Relaxed crystal structures

CaPt3O6 (Cmmm), relaxed in r2SCAN:
{"group": "Cmmm", "cell": {"a": 7.228, "b": 10.182, "c": 3.228}, "sites": [["Ca", "2b", 0.5, 0, 0], ["Pt", "2a", 0, 0, 0], ["Pt", "4f", 0.25, 0.25, 0.5], ["O", "8p", 0.206, 0.1301, 0], ["O", "4j", 0, 0.3375, 0.5]]}

CaPtSn2O6 (Cmmm), relaxed in r2SCAN:
{"group": "Cmmm", "cell": {"a": 7.415, "b": 10.435, "c": 3.281}, "sites": [["Ca", "2b", 0.5, 0, 0], ["Pt", "2a", 0, 0, 0], ["Sn", "4f", 0.25, 0.25, 0.5], ["O", "8p", 0.2019, 0.1291, 0], ["O", "4j", 0, 0.3348, 0.5]]}

CaRh2O4 (Fd-3m), relaxed in r2SCAN:
{"group": "Fd-3m", "origin": 2, "cell": {"a": 8.869}, "sites": [["Ca", "8a", 0.125, 0.125, 0.125], ["Rh", "16d", 0.5, 0.5, 0.5], ["O", "32e", 0.2691, 0.2691, 0.2691]]}

CaPtAuRhO6 (P2/m), relaxed in r2SCAN:
{"group": "P2/m", "cell": {"a": 6.227, "b": 3.22, "c": 6.278, "beta": 108.65}, "sites": [["Ca", "1g", 0.5, 0, 0.5], ["Au", "1a", 0, 0, 0], ["Pt", "1e", 0.5, 0.5, 0], ["Rh", "1f", 0, 0.5, 0.5], ["O", "2m", 0.3384, 0, 0.0756], ["O", "2m", 0.0777, 0, 0.3372], ["O", "2n", 0.3387, 0.5, 0.6655]]}

CaPtHf2O6 (Cmmm), relaxed in r2SCAN:
{"group": "Cmmm", "cell": {"a": 7.506, "b": 10.312, "c": 3.332}, "sites": [["Ca", "2b", 0.5, 0, 0], ["Pt", "2a", 0, 0, 0], ["Hf", "4f", 0.25, 0.25, 0.5], ["O", "8p", 0.1998, 0.1304, 0], ["O", "4j", 0, 0.3359, 0.5]]}

CaPt3O6 (C2/m), relaxed in r2SCAN:
{"group": "C2/m", "cell": {"a": 17.692, "b": 3.121, "c": 5.611, "beta": 115.34}, "sites": [["Ca", "2d", 0, 0.5, 0.5], ["Pt", "2a", 0, 0, 0], ["Pt", "4i", 0.3318, 0, 0.0628], ["O", "4i", 0.4211, 0, 0.9304], ["O", "4i", 0.2338, 0, 0.1636], ["O", "4i", 0.1063, 0, 0.7003]]}

CaPt3O6 (Immm), relaxed in r2SCAN:
{"group": "Immm", "cell": {"a": 7.536, "b": 7.783, "c": 7.728}, "sites": [["Ca", "2a", 0, 0, 0], ["Ca", "2d", 0.5, 0, 0.5], ["Pt", "2b", 0, 0.5, 0.5], ["Pt", "2c", 0.5, 0.5, 0], ["Pt", "8k", 0.25, 0.25, 0.25], ["O", "8l", 0, 0.2564, 0.1669], ["O", "8m", 0.2051, 0, 0.3329], ["O", "8n", 0.2951, 0.1612, 0]]}
